Relaxed structures from a DFT study of Ir substituting for Al at the asymmetric 52.2° grain boundary (3 -4 0)/(2 -11 10) (Σ75) in CsCl-type IrAl

They can include metastable forms and reference structures, such as a clean host or a free molecule. Learned potentials proposed many of the starting structures, and made any amorphous part.

A form of the boundary (Al157Ir165), relaxed in r2SCAN:
322
Lattice="8.9808 0 -0.0017 -2.9936 14.968 0.0072 3.7385 -6.8671 33.0965" pbc="T T T"
Ir 4.49 0 0
Ir 7.484 0.002 0.006
Al -0.012 12.874 0.305
Al 2.985 12.876 0.31
Al 5.978 12.876 0.307
Ir -1.509 10.771 0.582
Ir 1.484 10.775 0.592
Ir 4.478 10.775 0.585
Al -0.001 8.673 0.883
Al 2.98 8.673 0.882
Al 5.98 8.673 0.883
Ir 1.5 6.587 1.208
Ir 4.494 6.589 1.197
Ir 7.491 6.581 1.207
Al 0.015 4.494 1.52
Al 3.006 4.495 1.511
Al 6.002 4.49 1.516
Ir 1.507 2.389 1.774
Ir 4.506 2.384 1.77
Ir 7.501 2.39 1.786
Al 2.996 0.291 2.103
Al 5.983 0.294 2.121
Al 8.991 0.292 2.117
Ir -1.509 13.165 2.378
Ir 1.485 13.171 2.38
Ir 4.481 13.173 2.386
Al -0.021 11.07 2.692
Al 2.975 11.073 2.688
Al 5.966 11.073 2.68
Ir 4.466 8.968 2.946
Ir -1.5 8.963 2.954
Ir 1.481 8.965 2.977
Al 5.997 6.857 3.325
Al 0.009 6.871 3.371
Al 2.992 6.864 3.356
Ir 1.512 4.789 3.582
Ir 4.514 4.776 3.554
Ir 7.512 4.768 3.601
Al 3.021 2.675 3.841
Al 0.029 2.68 3.902
Al 6.035 2.678 3.889
Ir 1.514 0.584 4.168
Ir 4.485 0.587 4.176
Ir 7.496 0.588 4.181
Al -0.037 13.48 4.517
Al 2.971 13.476 4.532
Al 5.983 13.473 4.548
Ir -1.541 11.37 4.733
Ir 1.464 11.37 4.732
Ir 4.457 11.372 4.733
Al 5.947 9.228 4.972
Al -0.012 9.251 5.106
Al 2.934 9.26 5.08
Ir 4.492 7.146 5.343
Ir 7.485 7.148 5.385
Ir 1.507 7.183 5.431
Al 6.021 5.094 5.739
Ir 4.533 2.987 5.845
Al 0.075 5.097 5.786
Al 3.036 5.102 5.821
Ir 1.609 2.975 5.886
Ir 7.568 2.949 5.975
Al 5.958 0.849 6.316
Al 9.069 0.883 6.331
Ir 1.502 -1.175 6.609
Ir 4.412 -1.229 6.553
Ir 7.462 -1.209 6.556
Al 3.019 0.93 6.666
Al -0.124 11.604 6.837
Al 2.985 11.705 6.855
Ir 4.501 9.466 6.974
Ir 7.32 9.49 6.99
Al 5.881 11.715 6.997
Ir 1.441 9.51 7.178
Al 3.237 7.492 7.721
Ir 7.525 5.248 7.788
Ir 4.616 5.35 7.815
Al -0.166 7.462 7.846
Al 5.91 3.057 7.936
Ir 1.594 5.612 7.898
Al 0.323 3.325 7.993
Ir 3.143 3.055 8.148
Ir 7.566 1.105 8.31
Ir 6.145 7.573 8.506
Al 5.556 -0.584 8.815
Ir 1.305 12.039 8.804
Ir -1.57 12.246 8.942
Ir 3.005 -0.428 8.964
Al -0.467 9.934 9.026
Al 3.092 10.336 9.039
Al 9.418 -0.366 9.107
Ir 5.608 10.225 9.186
Ir 4.474 12.843 9.261
Al 3.9 1.59 9.881
Ir 1.217 2.071 9.934
Al 7.68 2.893 10.056
Al 2.71 4.404 10.106
Ir 5.207 3.712 10.16
Al 6.775 5.768 10.215
Ir 0.238 4.964 10.278
Al 1.812 7.119 10.254
Ir 4.279 6.429 10.461
Ir -0.574 7.833 10.64
Al 5.888 8.436 10.827
Ir 3.399 9.104 11.05
Al -0.058 12.679 11.032
Al 1.006 9.885 11.085
Ir 7.411 10.586 11.21
Al 4.866 11.232 11.264
Ir 2.436 11.956 11.344
Al 6.885 -0.857 11.368
Ir 9.345 -1.681 11.468
Ir 4.408 -0.236 11.623
Al 1.882 0.353 11.604
Ir 8.31 1.154 11.876
Al 5.839 1.857 11.869
Ir 3.297 2.574 12.102
Al 0.807 3.269 12.103
Ir 7.281 4 12.28
Al 4.786 4.729 12.37
Ir 2.302 5.372 12.462
Al -0.164 6.081 12.506
Ir 6.356 6.759 12.709
Al 3.861 7.407 12.789
Ir 1.369 8.126 12.898
Al 7.882 8.851 12.961
Ir 5.394 9.529 13.17
Al 2.89 10.263 13.196
Ir 0.402 10.966 13.314
Al 6.872 11.659 13.388
Ir 7.36 -2.614 13.513
Al 4.863 -1.915 13.519
Ir 2.365 -1.237 13.628
Al 8.857 -0.535 13.695
Ir 6.345 0.165 13.834
Al 3.854 0.85 13.885
Ir 1.37 1.563 14.05
Al 7.842 2.254 14.097
Ir 5.335 2.971 14.252
Al 2.832 3.672 14.342
Ir 0.343 4.361 14.449
Al 6.841 5.057 14.567
Ir 4.336 5.755 14.69
Al 1.845 6.45 14.768
Ir 8.351 7.15 14.884
Al 5.863 7.844 14.99
Ir 3.358 8.536 15.092
Al 0.874 9.246 15.149
Ir 7.372 9.942 15.295
Al 4.865 10.649 15.372
Al 2.863 -2.918 15.546
Ir 2.368 11.346 15.473
Ir 9.347 -2.221 15.658
Al 6.853 -1.518 15.74
Ir 4.356 -0.824 15.825
Al 1.863 -0.134 15.904
Ir 8.353 0.571 16.022
Al 5.863 1.263 16.103
Ir 3.37 1.966 16.237
Al 0.87 2.659 16.326
Ir 7.362 3.36 16.442
Al 4.86 4.058 16.55
Ir 2.358 4.755 16.658
Al 8.85 5.457 16.774
Ir 6.35 6.149 16.863
Al 3.856 6.852 16.997
Ir 1.367 7.545 17.078
Al 7.856 8.25 17.196
Ir 5.363 8.939 17.275
Al 2.866 9.633 17.36
Ir 0.373 10.337 17.442
Ir 7.351 -3.23 17.627
Al 6.856 11.033 17.554
Al 4.855 -2.533 17.728
Ir 2.347 -1.827 17.805
Al 8.845 -1.13 17.951
Ir 6.361 -0.42 18.008
Al 3.857 0.272 18.11
Ir 1.369 0.965 18.216
Al 7.875 1.666 18.332
Ir 5.383 2.36 18.41
Al 2.878 3.058 18.534
Ir 9.376 3.754 18.651
Al 6.887 4.444 18.759
Ir 4.384 5.145 18.848
Al 1.877 5.861 19.003
Ir 8.349 6.552 19.05
Al 5.865 7.266 19.215
Ir 3.374 7.95 19.266
Al 0.862 8.65 19.406
Ir 7.355 9.353 19.473
Al 4.857 10.03 19.581
Ir 2.359 10.729 19.587
Al 2.847 -3.543 19.713
Ir 9.318 -2.85 19.786
Al 6.829 -2.147 19.905
Ir 4.325 -1.414 19.93
Al 1.838 -0.735 20.139
Ir 8.35 -0.01 20.203
Al 5.859 0.708 20.312
Ir 3.364 1.357 20.391
Al 9.883 2.035 20.594
Ir 7.417 2.743 20.638
Al 4.934 3.387 20.731
Ir 2.439 4.115 20.821
Al 8.912 4.847 20.997
Ir 6.422 5.541 20.999
Al 3.88 6.258 21.231
Ir 1.41 6.962 21.225
Al 7.838 7.762 21.497
Ir 5.311 8.351 21.477
Ir 0.374 9.796 21.632
Al 2.834 8.973 21.732
Ir 7.283 -3.84 21.756
Al 4.853 -3.117 21.836
Ir 2.309 -2.47 21.89
Al 8.714 -1.769 22.015
Al 9.777 -4.563 22.069
Ir 6.32 -0.989 22.051
Al 3.831 -0.32 22.274
Ir 10.293 0.282 22.461
Ir 5.441 1.686 22.64
Al 7.907 0.997 22.846
Ir 9.482 3.151 22.823
Al 2.945 2.348 22.885
Ir 4.512 4.403 22.94
Al 7.009 3.711 22.994
Al 2.04 5.223 23.044
Ir 8.502 6.045 23.166
Al 5.819 6.526 23.219
Ir 5.245 -4.727 23.839
Ir 4.111 -2.11 23.914
Al 0.301 8.482 23.993
Al 6.627 -2.22 24.061
Al 10.187 -1.818 24.075
Ir 6.715 8.544 24.136
Ir 11.289 -4.131 24.158
Ir 8.415 -3.923 24.296
Al 4.163 8.7 24.285
Ir 3.574 0.542 24.595
Ir 2.153 7.011 24.79
Ir 6.576 5.061 24.952
Al 9.396 4.79 25.107
Ir 8.126 2.504 25.202
Al 3.809 5.059 25.164
Al 9.885 0.654 25.254
Ir 5.103 2.765 25.286
Ir 2.194 2.868 25.312
Al 6.483 0.623 25.379
Ir 8.278 -1.395 25.923
Al 3.838 -3.599 26.104
Ir 2.4 -1.374 26.11
Ir 5.218 -1.35 26.127
Al 6.734 -3.589 26.245
Al 9.843 -3.489 26.263
Al 6.7 7.185 26.434
Ir 2.257 9.325 26.544
Ir 5.307 9.345 26.547
Ir 8.217 9.291 26.491
Al 0.651 7.232 26.77
Al 3.761 7.267 26.784
Ir 2.151 5.166 27.125
Ir 8.11 5.141 27.215
Al 6.683 3.013 27.279
Al 9.644 3.018 27.314
Ir 5.186 5.129 27.255
Al 3.698 3.022 27.361
Ir 8.213 0.932 27.67
Ir 2.235 0.968 27.715
Ir 5.227 0.969 27.757
Al 6.785 -1.145 28.02
Al 9.732 -1.135 27.994
Al 3.772 -1.112 28.128
Ir 5.262 -3.256 28.367
Ir 8.255 -3.254 28.368
Ir 11.261 -3.255 28.367
Al 3.737 -5.357 28.552
Al 6.749 -5.361 28.568
Al 9.756 -5.364 28.583
Ir 2.224 7.527 28.919
Ir 5.234 7.529 28.925
Ir 8.206 7.531 28.932
Al 3.684 5.438 29.211
Al 9.69 5.435 29.198
Al 6.698 5.44 29.259
Ir 2.207 3.347 29.499
Ir 5.205 3.34 29.546
Ir 8.207 3.326 29.519
Al 9.71 1.244 29.73
Al 6.727 1.252 29.744
Al 3.723 1.259 29.775
Ir 8.239 -0.849 30.123
Ir 11.22 -0.847 30.146
Ir 5.253 -0.853 30.154
Al 3.753 -2.957 30.421
Al 6.745 -2.957 30.412
Al 9.74 -2.954 30.409
Ir 5.239 -5.058 30.714
Ir 8.235 -5.056 30.72
Ir 11.228 -5.049 30.722
Al 0.728 7.823 30.984
Al 3.736 7.822 30.98
Al 6.723 7.824 30.997
Ir 2.218 5.726 31.315
Ir 5.213 5.732 31.331
Ir 8.212 5.726 31.326
Al 3.717 3.626 31.584
Al 6.713 3.621 31.589
Al 9.704 3.622 31.58
Ir 2.228 1.534 31.893
Ir 5.226 1.527 31.903
Ir 8.219 1.529 31.893
Al 3.74 -0.558 32.217
Al 6.739 -0.558 32.218
Al 9.72 -0.557 32.217
Ir 5.242 -2.659 32.516
Ir 8.236 -2.66 32.509
Ir 11.229 -2.656 32.518
Al 3.741 -4.76 32.793
Al 6.735 -4.761 32.79
Al 9.731 -4.759 32.795
Ir 5.229 -6.855 33.087

A form of the boundary (Al161Ir169), relaxed in r2SCAN:
330
Lattice="8.9808 0 -0.0007 -2.9936 14.968 0.0109 1.0998 -7.3218 33.8513" pbc="T T T"
Ir 1.497 -0.001 0.002
Ir 4.49 0 0
Al 0.01 12.869 0.325
Al 3 12.87 0.323
Al 6 12.87 0.325
Ir -1.481 10.774 0.607
Ir 1.51 10.775 0.607
Ir 4.503 10.775 0.604
Al 0.009 8.678 0.9
Al 3.003 8.678 0.895
Al 5.998 8.678 0.9
Ir 1.493 6.583 1.192
Ir 4.489 6.581 1.182
Ir 7.482 6.583 1.192
Al -0.015 4.49 1.502
Al 2.98 4.488 1.499
Al 5.976 4.49 1.502
Ir 1.478 2.39 1.765
Ir 4.475 2.395 1.763
Ir 7.469 2.391 1.77
Al -0.011 0.285 2.084
Al 2.984 0.289 2.091
Al 5.977 0.291 2.084
Ir -1.486 13.165 2.406
Ir 1.506 13.171 2.409
Ir 4.495 13.168 2.398
Al 0.043 11.076 2.728
Al 3.004 11.075 2.723
Al 6.005 11.073 2.719
Ir -1.47 8.962 2.975
Ir 1.525 8.973 2.974
Ir 4.503 8.965 2.964
Al 0.013 6.869 3.314
Al 3.003 6.864 3.295
Al 5.972 6.867 3.312
Ir 1.48 4.779 3.573
Ir 4.47 4.785 3.564
Ir 7.468 4.792 3.574
Al -0.038 2.7 3.881
Al 2.952 2.699 3.87
Al 5.961 2.703 3.878
Ir 1.462 0.592 4.137
Ir 4.472 0.59 4.132
Ir 7.455 0.587 4.138
Al 0.009 13.449 4.595
Al 3.021 13.437 4.576
Al 5.991 13.446 4.566
Ir -1.446 11.348 4.761
Ir 4.519 11.336 4.757
Ir 1.556 11.367 4.807
Al 3.027 9.246 5.126
Al 6.048 9.245 5.061
Al 0.094 9.266 5.094
Ir 1.515 7.152 5.338
Ir 4.493 7.158 5.348
Ir 7.492 7.141 5.359
Al -0.007 5.075 5.791
Al 2.949 5.123 5.79
Al 5.924 5.099 5.775
Ir 1.424 3.007 5.922
Ir 4.417 3.018 5.881
Ir 7.425 3.018 5.915
Al 2.922 0.849 6.184
Al 5.944 0.844 6.241
Al -0.129 0.891 6.252
Ir 1.474 -1.196 6.604
Ir 4.495 -1.241 6.614
Ir 7.516 -1.21 6.577
Al 6.092 11.582 6.814
Al 0.049 11.677 7.023
Ir -1.369 9.529 7.077
Ir 4.615 9.496 7.057
Ir 1.623 9.589 7.182
Al 3.098 11.746 7.322
Al 0.063 7.33 7.376
Al 5.947 7.413 7.5
Ir 7.419 5.398 7.838
Ir 4.368 5.445 7.908
Al 2.883 3.227 8.048
Al 5.78 3.379 8.045
Ir 1.534 5.339 7.953
Ir 1.362 1.168 8.131
Ir 4.319 1.224 8.1
Al -0.109 3.322 8.224
Ir 7.262 1.379 8.272
Al 2.587 7.782 8.751
Ir 5.337 12.329 8.92
Al 3.54 -1.27 9.058
Al 6.327 9.552 9.201
Ir -0.05 8.73 9.287
Ir 3.78 10.03 9.415
Al 1.351 10.761 9.427
Ir -1.049 11.556 9.412
Ir 2.853 12.717 9.833
Al 7.63 -0.398 9.862
Ir 1.128 -0.859 9.964
Al 2.697 1.208 10.216
Al 5.652 5.569 10.156
Ir 5.208 0.446 10.311
Ir 4.174 3.366 10.294
Ir 0.091 1.887 10.398
Al 6.639 2.566 10.437
Al 1.561 4.03 10.398
Ir -0.931 4.744 10.599
Ir 3.062 6.099 10.644
Al 0.53 6.793 10.698
Ir 6.972 7.591 10.992
Al 4.492 8.205 11.011
Ir 1.974 8.904 11.284
Al -0.57 9.745 11.398
Ir 5.909 10.389 11.486
Al 3.439 11.062 11.614
Ir 0.949 11.759 11.747
Al 1.511 -2.522 11.763
Ir 8.012 -1.869 11.948
Al 5.539 -1.18 12.078
Ir 3.078 -0.43 12.144
Al 0.579 0.206 12.174
Al 4.58 1.687 12.346
Ir 7.093 0.932 12.383
Ir 2.086 2.365 12.452
Al -0.434 3.067 12.521
Ir 6.051 3.761 12.648
Al 3.571 4.441 12.596
Ir 1.057 5.139 12.783
Al 7.523 5.86 12.807
Ir 5.016 6.515 12.957
Al 2.539 7.194 13.011
Ir 0.033 7.915 13.232
Al 6.501 8.617 13.244
Ir 4.003 9.311 13.447
Al 1.505 10.015 13.509
Ir -1.001 10.73 13.684
Al 5.505 11.42 13.772
Ir 6.006 -2.857 13.922
Al 3.52 -2.133 13.988
Ir 1.048 -1.442 14.107
Al 7.543 -0.757 14.179
Ir 5.049 -0.039 14.324
Al 2.559 0.664 14.343
Ir 0.084 1.36 14.492
Al 6.549 2.068 14.538
Ir 4.048 2.754 14.646
Al 1.556 3.452 14.706
Ir -0.939 4.149 14.826
Al 5.533 4.844 14.887
Ir 3.037 5.526 14.984
Al 0.546 6.225 15.074
Ir 7.018 6.916 15.185
Al 4.536 7.599 15.257
Ir 2.041 8.308 15.409
Al -0.458 9.003 15.492
Ir 6.025 9.705 15.619
Al 3.536 10.399 15.731
Ir 1.035 11.114 15.844
Al 1.537 -3.142 15.957
Ir 8.028 -2.443 16.065
Al 5.531 -1.734 16.175
Ir 3.04 -1.033 16.275
Al 0.553 -0.333 16.373
Ir 7.047 0.361 16.475
Al 4.542 1.065 16.572
Ir 2.06 1.753 16.666
Al -0.441 2.447 16.748
Ir 6.038 3.14 16.839
Al 3.542 3.835 16.928
Ir 1.047 4.53 17.018
Al 7.525 5.224 17.108
Ir 5.024 5.917 17.191
Al 2.543 6.606 17.284
Ir 0.038 7.309 17.381
Al 6.532 8.003 17.483
Ir 4.044 8.703 17.582
Al 1.554 9.404 17.681
Ir -0.944 10.113 17.792
Al 5.548 10.812 17.899
Ir 6.05 -3.444 18.013
Al 3.548 -2.729 18.126
Ir 1.059 -2.035 18.238
Al 7.542 -1.332 18.365
Ir 5.043 -0.638 18.448
Al 2.549 0.071 18.599
Ir 0.066 0.754 18.672
Al 6.539 1.446 18.783
Ir 4.048 2.144 18.873
Al 1.552 2.827 18.969
Ir 8.024 3.521 19.031
Al 5.528 4.218 19.151
Ir 3.037 4.916 19.211
Al 0.536 5.602 19.318
Ir 7.001 6.31 19.365
Al 4.526 7.006 19.513
Ir 2.035 7.71 19.533
Al -0.459 8.427 19.678
Ir 6.036 9.113 19.749
Al 3.564 9.803 19.868
Ir 1.079 10.528 19.935
Al 1.58 -3.75 20.084
Ir 8.085 -3.06 20.173
Al 5.579 -2.344 20.348
Ir 3.081 -1.641 20.41
Al 0.584 -0.947 20.613
Ir 7.052 -0.245 20.625
Al 4.546 0.476 20.845
Ir 2.069 1.156 20.899
Al -0.438 1.81 21.05
Ir 6.027 2.531 21.074
Ir 1.034 3.909 21.208
Al 3.513 3.229 21.261
Al 7.519 4.603 21.335
Ir 4.999 5.305 21.404
Al 2.504 5.983 21.511
Ir -0.009 6.739 21.473
Al 6.506 7.464 21.682
Ir 4.006 8.1 21.713
Al 1.546 8.85 21.779
Ir -0.927 9.54 21.909
Al 8.567 -4.775 22.083
Ir 6.135 -4.089 22.109
Al 3.646 -3.392 22.242
Ir 1.176 -2.719 22.371
Al 7.655 -2.075 22.458
Ir 5.11 -1.234 22.573
Al 2.592 -0.535 22.846
Ir 0.112 0.08 22.864
Al 6.554 0.878 23.159
Ir 4.022 1.572 23.212
Ir 8.015 2.927 23.257
Al 0.445 5.104 23.42
Al 5.523 3.64 23.458
Ir 6.994 5.783 23.458
Ir 1.876 7.224 23.546
Ir 2.911 4.305 23.563
Al 4.388 6.463 23.641
Al 1.432 2.101 23.7
Ir 5.957 8.53 23.892
Ir 4.232 -5.046 24.024
Al -0.546 8.069 23.995
Ir 8.134 -3.885 24.444
Al 5.734 -3.091 24.43
Ir 3.305 -2.359 24.442
Ir 7.134 -1.059 24.569
Al 0.758 -1.882 24.655
Al 3.545 8.94 24.799
Ir 1.748 -4.658 24.937
Al 4.497 -0.112 25.106
Al 7.194 4.349 25.632
Ir -0.177 6.291 25.584
Ir 5.723 6.503 25.725
Al 1.305 4.291 25.811
Al 4.201 4.443 25.808
Ir 2.765 6.446 25.757
Ir 2.717 2.225 25.948
Ir 5.55 2.331 25.903
Ir -0.334 2.272 26.019
Al 1.138 0.257 26.356
Al 3.987 -4.075 26.534
Al 7.021 0.341 26.48
Ir 5.461 -1.919 26.675
Al 7.035 -4.007 26.834
Ir 8.454 -1.859 26.78
Ir 2.47 -1.826 26.8
Al 0.993 -3.912 27.043
Ir 2.589 8.911 27.242
Ir -0.432 8.88 27.279
Ir 5.611 8.867 27.252
Al 1.14 6.826 27.616
Al 7.214 6.78 27.604
Al 4.163 6.821 27.672
Ir -0.341 4.652 27.941
Ir 5.661 4.663 27.934
Ir 2.668 4.652 27.975
Al 4.135 2.548 28.066
Al 1.16 2.572 28.082
Al 7.092 2.596 28.066
Ir -0.408 0.529 28.498
Ir 2.592 0.512 28.508
Ir 5.57 0.518 28.519
Al 4.058 -1.575 28.731
Al 1.037 -1.575 28.796
Al 6.991 -1.596 28.762
Ir 5.529 -3.696 29.049
Ir 2.565 -3.665 29.1
Ir 8.53 -3.678 29.095
Al 1.093 -5.775 29.291
Al 4.063 -5.767 29.28
Al 7.075 -5.778 29.262
Ir -0.371 7.083 29.718
Ir 2.612 7.08 29.724
Ir 5.623 7.079 29.72
Al 1.123 4.967 29.979
Al 4.132 4.972 29.987
Al 7.122 4.97 29.976
Ir -0.383 2.878 30.283
Ir 2.615 2.885 30.293
Ir 5.604 2.891 30.283
Al 1.113 0.803 30.545
Al 7.071 0.802 30.543
Al 4.081 0.806 30.561
Ir 2.582 -1.294 30.893
Ir 5.56 -1.302 30.883
Ir 8.555 -1.292 30.881
Al 1.08 -3.402 31.138
Al 4.08 -3.404 31.134
Al 7.041 -3.406 31.128
Ir 5.578 -5.5 31.447
Ir 2.59 -5.498 31.459
Ir 8.57 -5.495 31.45
Al 1.107 7.379 31.773
Al 4.1 7.382 31.766
Al 7.095 7.385 31.772
Ir -0.384 5.279 32.087
Ir 2.609 5.275 32.094
Ir 5.607 5.281 32.091
Al 1.109 3.18 32.355
Al 4.104 3.182 32.357
Al 7.099 3.18 32.355
Ir -0.397 1.087 32.665
Ir 2.596 1.089 32.674
Ir 5.591 1.088 32.664
Al 1.086 -1.008 32.957
Al 4.081 -1.008 32.962
Al 7.076 -1.008 32.957
Ir 5.574 -3.105 33.249
Ir 8.566 -3.104 33.25
Ir 2.581 -3.105 33.252
Al 1.085 -5.2 33.532
Al 4.084 -5.2 33.534
Al 7.074 -5.199 33.531
Ir 8.581 -7.297 33.844
